Relaxed crystal structures

Y3Al3O8(CO3) (P63/mcm), no spin, relaxed in r2SCAN:
{"group": "P6_3/mcm", "cell": {"a": 6.259, "c": 11.35}, "sites": [["Y", "2b", 0, 0, 0], ["Y", "4d", "1/3", "2/3", 0], ["Al", "6g", 0.3921, 0, 0.25], ["C", "2a", 0, 0, 0.25], ["O", "4c", "1/3", "2/3", 0.25], ["O", "6g", 0.7974, 0, 0.25], ["O", "12k", 0.342, 0, 0.0893]]}
